Relaxed point defects in CuHgInTe3 (Cm)

Each is one defect in a periodic cell, named by the atoms that it adds and removes. Nearby atoms may have rearranged, and its site needn't be the most stable one. Unless it was free, the lattice is the bulk crystal's, which may come from another functional.

Cu in place of one Te atom (Cu9Hg8In8Te23, charge -3), relaxed in r2SCAN+rVV10:
48
Lattice="2.7011 8.9029 -5.7111 2.7011 -8.9029 -5.7111 -12.1031 0 -5.72" pbc="T T T"
Hg -2.556 0.002 -15.129
Te -3.399 -2.239 -13.62
Te -3.396 2.245 -13.622
In -6.319 -2.011 -13.209
In -6.317 2.021 -13.21
Cu -7.653 0.006 -12.425
Te -6.75 -4.518 -11.892
Te 0.457 -2.204 -11.889
Te 0.458 2.21 -11.891
Te -6.751 4.526 -11.89
Cu -9.272 -4.456 -11.47
Cu -9.273 4.464 -11.47
Cu -2.114 -2.165 -11.384
Cu -2.113 2.172 -11.383
Hg -5.494 0.004 -11.007
Te -9.793 -6.638 -10.268
Te -2.555 -4.483 -10.261
Te -2.556 4.49 -10.26
Te -9.791 6.646 -10.268
Te -2.79 0.004 -10.155
Te -9.876 -2.324 -10.136
Te -9.869 2.329 -10.137
Hg 2.299 -2.245 -9.66
Hg 2.297 2.253 -9.66
Hg -5.264 -4.399 -9.377
Hg -5.265 4.406 -9.375
Te -5.812 -1.953 -8.118
In -0.854 0.003 -8.091
Te -5.809 1.961 -8.116
Te 1.487 -4.417 -7.941
Te 1.485 4.424 -7.94
Te 2.126 0.004 -7.832
In -1.34 -4.45 -7.743
In -8.527 -2.209 -7.669
In -8.524 2.217 -7.67
In -1.341 4.457 -7.741
Te -2.14 -2.136 -6.304
Te -2.136 2.14 -6.303
Te -9.513 0.005 -6.197
Cu -4.706 -2.197 -5.795
Cu -4.703 2.202 -5.793
Cu -12.065 0.004 -5.718
Cu 2.351 0.001 -5.279
Te -5.257 0.002 -4.521
Hg -0.595 -2.28 -3.939
Hg -0.587 2.285 -3.939
Te -1.189 0.002 -2.261
In -4.006 0.002 -2.03

Cu in place of one In atom (Cu9Hg8In7Te24, charge -2), relaxed in r2SCAN+rVV10:
48
Lattice="2.7011 8.9029 -5.7111 2.7011 -8.9029 -5.7111 -12.1031 0 -5.72" pbc="T T T"
Te -3.207 -2.185 -13.689
Te -3.204 2.174 -13.694
In -6.004 -2.24 -13.518
In -6.001 2.234 -13.52
Te 0.553 -2.053 -12.083
Te 0.554 2.049 -12.083
Te -6.881 -0.001 -11.954
Te -6.888 -4.456 -11.936
Te -6.886 4.449 -11.937
Cu -1.926 -2.22 -11.44
Cu -1.927 2.226 -11.447
Te -2.493 -4.446 -10.266
Te -2.51 0.002 -10.263
Te -2.494 4.445 -10.265
Hg 2.039 -2.253 -9.72
Hg 2.035 2.243 -9.715
Hg -5.202 -4.469 -9.568
Hg -5.22 -0.004 -9.585
Hg -5.203 4.459 -9.569
Te 1.477 -4.455 -8.007
Te 1.49 -0.005 -8.003
Te 1.474 4.449 -8.007
Te -5.909 -2.226 -7.93
Te -5.906 2.218 -7.929
In -8.719 -2.216 -7.786
In -1.302 0 -7.751
In -8.717 2.209 -7.785
In -1.322 -4.538 -7.727
In -1.325 4.534 -7.727
Te -2.149 -2.25 -6.226
Te -9.628 -0.004 -6.235
Te -2.148 2.248 -6.222
Cu 2.668 -4.464 -5.734
Cu -4.671 -2.173 -5.659
Cu 2.683 -0.003 -5.725
Cu -4.672 2.172 -5.654
Cu 2.669 4.462 -5.735
Te 2.119 -6.686 -4.556
Te 2.138 -2.232 -4.557
Te 2.142 2.227 -4.558
Te 2.124 6.684 -4.556
Te -5.052 -0.002 -4.361
Hg -7.764 -0.013 -4.011
Hg -0.566 -2.082 -3.784
Hg -0.557 2.075 -3.779
Te -1.489 -0.003 -2.204
Cu -4.049 -0.001 -2.023
Cu -0.075 0.002 -0.073

Cu in place of one In atom (Cu9Hg8In7Te24, charge -1, atomic moments summing to 0.8 μB), relaxed in r2SCAN+rVV10:
48
Lattice="2.7011 8.9029 -5.7111 2.7011 -8.9029 -5.7111 -12.1031 0 -5.72" pbc="T T T"
Te -3.208 -2.186 -13.707
Te -3.206 2.177 -13.708
In -6.01 -2.237 -13.519
In -6.008 2.232 -13.519
Te -6.887 -4.448 -11.931
Te -6.882 -0.003 -11.948
Te -6.888 4.443 -11.931
Cu -1.929 -2.207 -11.464
Cu -1.928 2.206 -11.467
Te -2.489 -4.415 -10.273
Te -2.504 -0.001 -10.268
Te -2.49 4.411 -10.274
Hg 2.051 -2.233 -9.736
Hg 2.051 2.226 -9.733
Hg -5.206 -4.459 -9.568
Hg -5.221 -0.002 -9.591
Hg -5.207 4.453 -9.569
Te 1.48 -4.427 -8.007
Te 1.489 -0.004 -8.01
Te 1.479 4.421 -8.007
Te -5.899 -2.214 -7.908
Te -5.899 2.21 -7.908
In -8.717 -2.226 -7.785
In -1.298 -0.002 -7.752
In -8.717 2.22 -7.783
In -1.313 -4.506 -7.73
In -1.315 4.501 -7.73
Te -2.15 -6.839 -6.404
Te -2.151 6.836 -6.406
Te -2.156 -2.235 -6.206
Te -9.627 -0.004 -6.248
Te -2.156 2.23 -6.204
Cu 2.67 -4.452 -5.731
Cu 2.685 -0.003 -5.73
Cu 2.67 4.448 -5.731
Cu -4.685 -2.19 -5.622
Cu -4.685 2.188 -5.621
Te 2.124 -6.678 -4.563
Te 2.131 -2.224 -4.552
Te 2.134 2.219 -4.552
Te 2.125 6.674 -4.564
Te -5.081 -0.002 -4.355
Hg -7.812 -0.007 -4.033
Hg -0.564 -2.108 -3.763
Hg -0.561 2.101 -3.76
Te -1.463 -0.003 -2.182
Cu -4.018 -0.001 -2.031
Cu -0.061 -0.001 -0.048

Hg in place of one Te atom (Cu8Hg9In8Te23, charge -2), relaxed in r2SCAN+rVV10:
48
Lattice="2.7011 8.9029 -5.7111 2.7011 -8.9029 -5.7111 -12.1031 0 -5.72" pbc="T T T"
Cu -6.683 0.003 -17.068
Te -3.227 -2.266 -13.646
Te -3.223 2.274 -13.649
In -6.066 -2.147 -13.112
In -6.059 2.164 -13.122
Hg -7.812 0.013 -12.67
Te -6.775 -4.594 -11.864
Te 0.561 -2.224 -11.913
Te 0.561 2.228 -11.911
Te -6.773 4.601 -11.864
Cu -9.301 -4.49 -11.394
Cu -1.974 -2.201 -11.398
Cu -1.974 2.206 -11.398
Cu -9.298 4.497 -11.392
Hg -5.274 0.014 -11.164
Te -2.543 -4.466 -10.288
Te -2.542 4.471 -10.289
Te -9.89 -2.284 -10.195
Te -2.579 0.003 -10.216
Te -9.888 2.288 -10.195
Te -9.791 -6.665 -10.138
Te -9.788 6.673 -10.135
Hg 2.293 -2.258 -9.599
Hg 2.291 2.265 -9.594
Hg -5.229 -4.335 -9.4
Hg -5.228 4.345 -9.396
Te -5.821 -1.918 -8.15
Te -5.817 1.924 -8.152
Te 1.427 0.002 -7.979
Te 1.515 -4.434 -7.899
Te 1.516 4.442 -7.896
In -1.301 -4.456 -7.794
In -1.366 0.001 -7.784
In -1.3 4.46 -7.795
In -8.543 -2.175 -7.723
In -8.539 2.182 -7.723
Te -2.205 -2.245 -6.206
Te -9.546 0.004 -6.212
Te -2.203 2.248 -6.206
Cu -4.78 -2.201 -5.814
Cu -4.777 2.205 -5.813
Cu 2.113 0.001 -5.497
Te -5.255 0.002 -4.536
Hg -0.546 -2.259 -3.869
Hg -0.543 2.265 -3.868
Hg -7.967 0.002 -3.789
Te -1.173 0.003 -2.214
In -3.99 0.002 -2.054

Hg in place of one Te atom (Cu8Hg9In8Te23, charge -4), relaxed in r2SCAN+rVV10:
48
Lattice="2.7011 8.9029 -5.7111 2.7011 -8.9029 -5.7111 -12.1031 0 -5.72" pbc="T T T"
In -5.948 -1.63 -13.486
In -5.946 1.639 -13.489
Te -6.791 -4.159 -12.061
Te -6.793 4.165 -12.058
Te 0.537 -2.191 -11.878
Hg -7.614 0.008 -11.927
Te 0.537 2.197 -11.879
Cu -9.273 -4.356 -11.489
Cu -2.03 -2.148 -11.459
Cu -2.03 2.158 -11.459
Cu -9.276 4.363 -11.49
Te -9.761 -6.618 -10.399
Te -9.76 6.624 -10.399
Te -2.502 -4.416 -10.269
Te -2.851 0.004 -10.3
Te -2.504 4.424 -10.266
Te -10.042 -2.355 -10.051
Hg -5.665 0.002 -10.089
Te -10.046 2.365 -10.049
Hg -5.284 -4.31 -9.655
Hg -5.286 4.315 -9.652
Hg 2.395 -2.159 -9.597
Hg 2.394 2.166 -9.596
In -0.93 0.002 -8.233
Te -5.836 -6.575 -8.063
Te -5.839 6.581 -8.061
Te 1.429 -4.321 -7.938
Te -5.928 -2.145 -7.931
Te -5.928 2.15 -7.931
Te 1.426 4.329 -7.938
In -1.377 -4.42 -7.723
Te 1.945 0.003 -7.71
In -1.379 4.427 -7.721
In -8.696 -2.346 -7.572
In -8.696 2.352 -7.574
Te -2.145 -2.1 -6.332
Te -2.144 2.104 -6.332
Te -9.527 0.004 -6.2
Cu -4.648 -2.249 -5.711
Cu -4.646 2.255 -5.712
Cu 2.163 0.007 -5.115
Te -5.176 0.004 -4.56
Hg -0.721 -2.356 -3.895
Hg -0.725 2.362 -3.894
Hg -7.878 0.002 -3.787
Te -1.231 0.003 -2.339
In -4.008 0.003 -2.048
Cu 0.023 0.003 -0.103

Hg in place of one Te atom (Cu8Hg9In8Te23, charge -3, atomic moments summing to 0.6 μB), relaxed in r2SCAN+rVV10:
48
Lattice="2.7011 8.9029 -5.7111 2.7011 -8.9029 -5.7111 -12.1031 0 -5.72" pbc="T T T"
In -6.022 -1.949 -13.268
In -6.021 1.957 -13.269
Hg -7.767 0.004 -12.364
Te -6.777 -4.436 -11.943
Te 0.567 -2.21 -11.911
Te 0.568 2.216 -11.912
Te -6.775 4.444 -11.945
Cu -9.288 -4.44 -11.445
Cu -1.968 -2.171 -11.427
Cu -1.965 2.18 -11.425
Cu -9.285 4.447 -11.445
Hg -5.502 0.005 -10.714
Te -9.785 -6.646 -10.274
Te -2.53 -4.428 -10.28
Te -2.666 0.004 -10.254
Te -2.529 4.437 -10.28
Te -9.786 6.652 -10.273
Te -9.953 -2.316 -10.137
Te -9.952 2.326 -10.135
Hg 2.338 -2.194 -9.604
Hg 2.338 2.2 -9.605
Hg -5.259 -4.321 -9.496
Hg -5.259 4.326 -9.495
Te -5.851 -1.99 -8.053
Te -5.852 1.996 -8.052
Te -5.877 -6.612 -7.979
Te -5.879 6.619 -7.981
Te 1.482 -4.363 -7.921
In -1.243 0.003 -7.925
Te 1.568 0.004 -7.874
Te 1.484 4.367 -7.92
In -1.325 -4.437 -7.773
In -1.324 4.443 -7.773
In -8.589 -2.232 -7.672
In -8.589 2.24 -7.669
Te -2.181 -2.195 -6.244
Te -9.535 0.003 -6.202
Te -2.18 2.201 -6.243
Cu -4.734 -2.236 -5.755
Cu -4.733 2.245 -5.755
Cu -12.078 0.003 -5.727
Cu 2.138 0.005 -5.337
Te -5.215 0.004 -4.551
Hg -0.606 -2.316 -3.859
Hg -0.606 2.32 -3.858
Hg -7.924 0.004 -3.783
Te -1.191 0.002 -2.274
In -3.991 0.002 -2.062

Hg in place of one In atom (Cu8Hg9In7Te24, charge -1), relaxed in r2SCAN+rVV10:
48
Lattice="2.7011 8.9029 -5.7111 2.7011 -8.9029 -5.7111 -12.1031 0 -5.72" pbc="T T T"
Te -3.213 -2.209 -13.66
Te -3.215 2.195 -13.67
In -6.009 -2.233 -13.494
In -6.008 2.227 -13.496
Te -6.881 -4.465 -11.951
Te 0.515 -2.218 -11.953
Te -6.88 4.459 -11.952
Te -6.884 -0.002 -11.948
Te 0.509 2.216 -11.945
Cu -1.982 -2.237 -11.399
Cu 5.399 0.003 -11.412
Cu -1.995 2.237 -11.408
Te -2.532 -4.464 -10.251
Te -9.933 -2.237 -10.29
Te -2.523 -0.002 -10.258
Te -9.928 2.233 -10.292
Te -2.535 4.462 -10.257
Hg -5.235 -4.487 -9.591
Hg 2.113 -2.255 -9.638
Hg -5.23 -0.003 -9.597
Hg 2.11 2.243 -9.627
Hg -5.237 4.477 -9.591
Te 1.479 -4.465 -7.973
Te -5.925 -2.242 -7.993
Te 1.49 -0.007 -7.985
Te -5.92 2.235 -7.989
Te 1.478 4.459 -7.972
In -8.719 -2.219 -7.793
In -1.303 -0.001 -7.76
In -8.714 2.215 -7.794
In -1.32 -4.485 -7.74
In -1.322 4.477 -7.744
Te -2.176 -2.228 -6.225
Te -9.59 -0.001 -6.238
Te -2.171 2.223 -6.221
Cu 2.695 -4.468 -5.721
Cu -4.709 -2.223 -5.737
Cu 2.691 -0.003 -5.72
Cu -4.704 2.224 -5.729
Cu 2.697 4.468 -5.721
Te -5.232 0 -4.605
Te 2.146 -6.68 -4.543
Te 2.15 6.68 -4.543
Hg -0.536 -2.181 -3.855
Hg -7.89 -0.014 -3.921
Hg -0.526 2.172 -3.85
Te -1.199 -0.002 -2.234
Hg -3.999 0.005 -2.132

In in place of one Te atom (Cu8Hg8In9Te23, charge +1), relaxed in r2SCAN+rVV10:
48
Lattice="2.7011 8.9029 -5.7111 2.7011 -8.9029 -5.7111 -12.1031 0 -5.72" pbc="T T T"
Cu -6.78 0 -16.925
Te -3.167 -2.13 -13.69
Te -3.167 2.13 -13.691
In -5.971 -2.224 -13.476
In -5.971 2.225 -13.477
Te -6.84 -4.43 -11.896
Te -6.859 0.001 -11.94
Te -6.841 4.431 -11.896
Cu -1.914 -2.201 -11.457
Cu -1.915 2.202 -11.457
Cu -9.361 -4.445 -11.433
Cu -9.378 0 -11.407
Cu -9.361 4.446 -11.433
Te -9.883 -2.235 -10.269
Te -9.883 2.236 -10.269
Te -9.947 -6.626 -10.222
Te -2.529 -4.364 -10.193
Te -2.462 0 -10.246
Te -2.529 4.364 -10.192
Te -9.946 6.627 -10.222
Hg 2.118 -2.185 -9.654
Hg -5.156 0 -9.67
Hg 2.117 2.185 -9.654
Hg -5.25 -4.525 -9.526
Hg -5.25 4.526 -9.526
Te 1.505 -4.394 -7.951
Te 1.505 4.394 -7.951
Te -5.937 -2.168 -7.95
Te 1.497 0 -7.943
Te -5.937 2.168 -7.949
In -1.279 -4.484 -7.688
In -8.751 -2.234 -7.74
In -1.29 0 -7.736
In -8.751 2.234 -7.74
In -1.278 4.483 -7.688
Te -2.124 6.808 -6.35
Te -2.125 -6.809 -6.35
Te -9.749 0 -6.314
Te -2.088 -2.204 -6.115
Te -2.088 2.204 -6.114
Cu -4.572 -2.564 -5.899
Cu -4.572 2.564 -5.899
In -5.364 -0.001 -4.989
Hg -7.953 0 -4.155
Hg -0.432 -2.234 -3.723
Hg -0.432 2.234 -3.722
In -3.821 -0.001 -2.521
Te -1.055 0 -2.138

In in place of one Te atom (Cu8Hg8In9Te23, charge +3), relaxed in r2SCAN+rVV10:
48
Lattice="2.7011 8.9029 -5.7111 2.7011 -8.9029 -5.7111 -12.1031 0 -5.72" pbc="T T T"
Cu -6.438 -0.001 -16.848
Hg -2.49 -0.002 -15.057
In -6.003 -2.181 -13.544
In -6.004 2.179 -13.544
In 0.855 -0.001 -13.383
Te -6.874 -4.382 -11.967
Te -6.887 -0.001 -11.982
Te -6.873 4.38 -11.968
Te 0.515 -2.303 -11.868
Te 0.516 2.301 -11.868
Cu -9.369 -4.431 -11.434
Cu -2.025 -2.239 -11.447
Cu -9.388 0 -11.403
Cu -2.025 2.236 -11.447
Cu -9.367 4.43 -11.435
Te -2.557 -4.462 -10.309
Te -2.546 -0.001 -10.316
Te -2.556 4.459 -10.31
Te -9.86 -2.21 -10.23
Te -9.859 2.209 -10.229
Hg -5.242 0 -9.663
Hg -5.238 -4.4 -9.635
Hg -5.238 4.398 -9.635
Hg 2.2 -2.166 -9.531
Hg 2.199 2.165 -9.532
Te -5.923 -6.598 -7.99
Te -5.88 -2.202 -7.998
Te -5.88 2.201 -7.997
Te -5.923 6.595 -7.989
Te 1.479 -4.449 -7.939
Te 1.477 -0.001 -7.911
Te 1.479 4.448 -7.938
In -1.336 -4.449 -7.837
In -1.317 -0.001 -7.835
In -1.336 4.449 -7.837
In -8.635 -2.308 -7.716
In -8.635 2.306 -7.715
Te -2.226 -2.213 -6.269
Te -2.226 2.211 -6.27
Te -9.426 -0.001 -6.22
Cu -4.735 -2.236 -5.728
Cu -4.734 2.233 -5.728
Te 2.155 -6.662 -4.625
Te -5.238 -0.001 -4.613
Te 2.156 6.66 -4.626
Hg -0.468 -2.6 -4.147
Hg -0.467 2.598 -4.148
In 0.04 -0.002 -2.427

In in place of one Te atom (Cu8Hg8In9Te23, charge -1), relaxed in r2SCAN+rVV10:
48
Lattice="2.7011 8.9029 -5.7111 2.7011 -8.9029 -5.7111 -12.1031 0 -5.72" pbc="T T T"
Cu -6.685 0.001 -17.073
Te -3.243 -2.074 -13.631
Te -3.246 2.075 -13.631
In -6.008 -2.249 -13.431
In -6.01 2.248 -13.432
Te -6.946 -4.468 -11.902
Te 0.496 -2.138 -11.945
Te -6.919 -0.001 -11.92
Te 0.496 2.136 -11.943
Te -6.947 4.468 -11.902
Cu -2.013 -2.245 -11.393
Cu -2.013 2.242 -11.394
Te -9.968 -6.683 -10.196
Te -2.573 -4.467 -10.204
Te -9.965 -2.213 -10.23
Te -2.552 -0.001 -10.208
Te -9.965 2.214 -10.23
Te -2.574 4.465 -10.206
Te -9.967 6.685 -10.195
Hg -5.298 -4.688 -9.573
Hg 2.1 -2.227 -9.621
Hg -5.262 0.001 -9.584
Hg 2.099 2.228 -9.618
Hg -5.298 4.69 -9.574
Te -6.031 -2.308 -8.096
Te -6.029 2.309 -8.095
Te 1.491 -4.448 -7.936
Te 1.468 -0.001 -7.947
Te 1.491 4.45 -7.935
In -1.291 -4.569 -7.718
In -8.831 -2.158 -7.691
In -1.318 -0.001 -7.726
In -8.83 2.159 -7.691
In -1.292 4.567 -7.719
Te -2.05 -2.283 -6.171
Te -2.049 2.283 -6.171
Cu -4.555 -2.609 -6.082
Te -9.576 0.001 -6.061
Cu -4.554 2.608 -6.082
Cu 2.667 0 -5.688
Cu 2.635 -4.462 -5.645
Cu 2.635 4.463 -5.645
In -4.897 0 -5.501
Hg -7.226 0.003 -3.979
Hg -0.512 -2.084 -3.653
Hg -0.511 2.087 -3.653
In -4.321 0 -2.589
Te -1.367 0.002 -2.058

In in place of one Te atom (Cu8Hg8In9Te23, charge -3), relaxed in r2SCAN+rVV10:
48
Lattice="2.7011 8.9029 -5.7111 2.7011 -8.9029 -5.7111 -12.1031 0 -5.72" pbc="T T T"
In -6.018 -1.866 -13.474
In -6.018 1.875 -13.475
Te -6.808 -4.332 -12.02
In -7.403 0.005 -11.973
Te -6.811 4.338 -12.019
Te 0.527 -2.208 -11.903
Te 0.527 2.214 -11.903
Cu -9.307 -4.382 -11.485
Cu -2.027 -2.175 -11.459
Cu -2.028 2.179 -11.458
Cu -9.31 4.391 -11.486
Te -9.814 -6.626 -10.379
Te -9.813 6.634 -10.377
Te -2.512 -4.423 -10.26
Te -2.723 0.002 -10.279
Te -2.513 4.428 -10.259
Te -10.005 -2.308 -10.128
Te -10.008 2.316 -10.129
Hg -5.562 0.002 -10.047
Hg -5.273 -4.352 -9.622
Hg 2.333 -2.166 -9.614
Hg 2.333 2.173 -9.614
Hg -5.274 4.358 -9.623
Te -5.892 -6.599 -8.034
In -1.107 0.003 -8.03
Te -5.893 6.604 -8.033
Te 1.441 -4.327 -7.947
Te -5.884 -2.151 -7.938
Te -5.882 2.158 -7.939
Te 1.44 4.335 -7.948
Te 1.726 0.004 -7.807
In -1.356 -4.415 -7.734
In -8.655 -2.274 -7.671
In -8.653 2.283 -7.675
In -1.357 4.422 -7.733
Te -2.15 -2.134 -6.267
Te -2.15 2.142 -6.267
Te -9.535 0.006 -6.219
Cu -4.666 -2.242 -5.687
Cu -4.665 2.246 -5.687
Cu 2.362 0.004 -5.339
Te -5.21 0.002 -4.545
Hg -0.639 -2.337 -3.852
Hg -0.641 2.343 -3.85
Hg -7.92 0.002 -3.792
Te -1.226 0.003 -2.317
In -4.009 0.003 -2.049
Cu 0.019 0.004 -0.075

In in place of one Te atom (Cu8Hg8In9Te23, charge -2, atomic moments summing to 0.6 μB), relaxed in r2SCAN+rVV10:
48
Lattice="2.7011 8.9029 -5.7111 2.7011 -8.9029 -5.7111 -12.1031 0 -5.72" pbc="T T T"
Te -3.301 -2.253 -13.687
Te -3.3 2.26 -13.686
In -6.159 -2.058 -13.433
In -6.159 2.065 -13.431
Te -6.799 -4.462 -11.96
In -7.324 0.003 -12.001
Te -6.799 4.47 -11.961
Te 0.505 -2.217 -11.929
Te 0.506 2.221 -11.929
Cu -9.314 -4.418 -11.499
Cu -2.038 -2.195 -11.455
Cu -2.038 2.199 -11.454
Cu -9.312 4.425 -11.5
Te -9.855 -6.635 -10.369
Te -9.856 6.642 -10.37
Te -2.528 -4.434 -10.254
Te -2.629 0.002 -10.264
Te -2.527 4.441 -10.255
Te -9.918 -2.296 -10.185
Te -9.918 2.306 -10.184
Hg -5.488 0.004 -10.06
Hg 2.278 -2.194 -9.643
Hg 2.278 2.2 -9.642
Hg -5.258 -4.404 -9.535
Hg -5.258 4.412 -9.536
Te 1.481 -4.379 -7.979
Te 1.483 4.386 -7.98
Te -5.826 -2.138 -7.95
In -1.192 0.003 -7.917
Te 1.624 0.003 -7.9
Te -5.826 2.144 -7.949
In -1.319 -4.439 -7.758
In -1.317 4.445 -7.759
In -8.594 -2.223 -7.707
In -8.593 2.23 -7.706
Te -2.146 -2.175 -6.253
Te -2.146 2.183 -6.252
Te -9.531 0.004 -6.226
Cu -12.074 0.005 -5.777
Cu -4.669 -2.231 -5.675
Cu -4.669 2.238 -5.673
Cu 2.342 0.006 -5.445
Te -5.236 0.003 -4.532
Hg -0.57 -2.282 -3.886
Hg -0.57 2.29 -3.885
Hg -7.945 0.004 -3.777
Te -1.205 0.003 -2.301
In -4.003 0.002 -2.052

In in place of one Cu atom (Cu7Hg8In9Te24, charge +2), loosely relaxed in r2SCAN+rVV10:
48
Lattice="2.7011 8.9029 -5.7111 2.7011 -8.9029 -5.7111 -12.1031 0 -5.72" pbc="T T T"
Hg -2.471 -0.003 -15.134
Te -3.198 -2.273 -13.679
Te -3.198 2.267 -13.679
In -5.955 -2.213 -13.407
In -5.955 2.208 -13.41
Te 0.487 -2.244 -11.959
Te 0.489 2.241 -11.958
Te -6.857 -4.453 -11.929
Te -6.877 -0.001 -11.927
Te -6.854 4.449 -11.931
Cu -9.365 -4.389 -11.464
Cu -9.361 4.388 -11.465
Cu -2.02 -2.231 -11.416
Cu -9.388 0 -11.438
Cu -2.019 2.227 -11.418
Te -2.523 -4.465 -10.29
Te -9.929 -2.204 -10.283
Te -2.528 -0.002 -10.287
Te -9.929 2.204 -10.283
Te -2.523 4.46 -10.292
Hg -5.199 -4.425 -9.597
Hg 1.994 -2.217 -9.586
Hg -5.21 -0.003 -9.59
Hg 1.99 2.21 -9.579
Hg -5.198 4.419 -9.599
Te 1.475 -4.459 -7.952
Te -5.893 -2.223 -7.981
Te -5.892 2.219 -7.981
Te 1.472 4.456 -7.95
Te 1.485 -0.004 -7.949
In -1.328 -4.447 -7.798
In -8.669 -2.307 -7.825
In -1.323 -0.002 -7.792
In -8.668 2.305 -7.826
In -1.33 4.443 -7.798
Te -2.212 -2.228 -6.262
Te -2.208 2.224 -6.26
Te -9.363 -0.001 -6.237
Cu -4.719 -2.223 -5.718
Cu -4.715 2.22 -5.719
Te -5.238 -0.001 -4.58
Te 2.083 -6.5 -4.443
Te 2.087 6.499 -4.443
Hg -0.526 -2.387 -3.997
Hg -0.524 2.376 -3.99
Te -1.314 -0.004 -2.494
In -4.11 -0.001 -2.048
In -0.031 0.001 -0.032

In in place of one Hg atom (Cu8Hg7In9Te24, charge +1), relaxed in r2SCAN+rVV10:
48
Lattice="2.7011 8.9029 -5.7111 2.7011 -8.9029 -5.7111 -12.1031 0 -5.72" pbc="T T T"
Te -3.21 -2.248 -13.695
Te -3.214 2.231 -13.7
In -6.048 -2.205 -13.507
In -6.051 2.203 -13.508
Te -6.889 -4.436 -11.948
Te 0.537 -2.24 -11.945
Te -6.892 -0.001 -11.932
Te 0.531 2.238 -11.944
Te -6.891 4.433 -11.95
Cu -1.977 -2.205 -11.428
Cu -1.987 2.213 -11.432
Te -2.511 -4.44 -10.281
Te -9.947 -2.218 -10.272
Te -2.529 0.001 -10.268
Te -9.947 2.217 -10.273
Te -2.52 4.44 -10.282
Hg -5.207 -4.413 -9.644
Hg 2.164 -2.224 -9.588
Hg -5.228 -0.008 -9.602
Hg 2.158 2.225 -9.584
Hg -5.217 4.385 -9.64
Te 1.484 -4.443 -7.966
Te -5.911 -2.232 -7.975
Te 1.486 -0.001 -7.973
Te -5.912 2.216 -7.965
Te 1.48 4.443 -7.963
In -1.307 -4.433 -7.772
In -8.699 -2.269 -7.799
In -1.305 -0.002 -7.772
In -8.701 2.264 -7.799
In -1.311 4.43 -7.776
Te -2.195 -2.216 -6.223
Te -9.576 -0.004 -6.23
Te -2.19 2.213 -6.225
Cu 2.683 -8.899 -5.718
Cu 2.691 -4.439 -5.71
Cu -4.719 -2.225 -5.713
Cu 2.685 0 -5.715
Cu -4.711 2.224 -5.704
Cu 2.688 4.44 -5.708
Te 2.158 -6.673 -4.576
Te 2.163 6.675 -4.575
Te -5.265 -0.001 -4.531
Hg -0.548 -2.247 -3.883
In -7.987 -0.01 -3.855
Hg -0.548 2.245 -3.884
Te -1.211 0 -2.278
In -3.991 0 -2.016

In in place of one Hg atom (Cu8Hg7In9Te24, charge -1), relaxed in r2SCAN+rVV10:
48
Lattice="2.7011 8.9029 -5.7111 2.7011 -8.9029 -5.7111 -12.1031 0 -5.72" pbc="T T T"
Cu -6.631 -0.001 -17.001
Te -3.34 -2.12 -13.656
Te -3.343 2.118 -13.651
In -6.088 -2.298 -13.413
In -6.093 2.293 -13.411
Te 0.436 -2.213 -11.97
Te 0.437 2.208 -11.972
Te -6.932 -4.534 -11.897
Te -6.919 -0.003 -11.939
Te -6.934 4.531 -11.895
Cu -2.096 -2.237 -11.432
Cu -2.092 2.233 -11.431
Te -2.606 -4.453 -10.278
Te -2.606 4.449 -10.28
Te -2.562 -0.002 -10.248
Hg 2.082 -2.229 -9.627
Hg -5.275 0 -9.593
Hg 2.079 2.225 -9.626
Hg -5.301 -4.582 -9.509
Hg -5.301 4.577 -9.508
Te 1.514 -4.501 -8.001
Te -5.965 -2.251 -8.016
Te 1.441 -0.002 -7.982
Te -5.963 2.247 -8.011
Te 1.51 4.497 -8
In -1.274 -4.523 -7.832
In -8.764 -2.2 -7.796
In -8.764 2.197 -7.797
In -1.277 4.518 -7.832
In -1.353 -0.002 -7.747
Te -2.134 -2.327 -6.286
Te -2.134 2.323 -6.285
Te -9.532 -0.002 -6.2
Cu -4.697 -2.337 -5.816
Cu -4.696 2.333 -5.811
Cu 2.646 -4.486 -5.7
Cu 2.671 -0.002 -5.735
Cu 2.644 4.484 -5.7
Te -4.387 -0.003 -4.79
Te 2.148 -2.231 -4.587
Te 2.149 2.228 -4.588
Te 2.113 -6.678 -4.492
Te 2.115 6.676 -4.491
Hg -0.552 -2.132 -3.879
In -7.344 0.001 -3.949
Hg -0.551 2.127 -3.881
In -3.971 -0.003 -2.064
Te -1.146 -0.001 -2.116
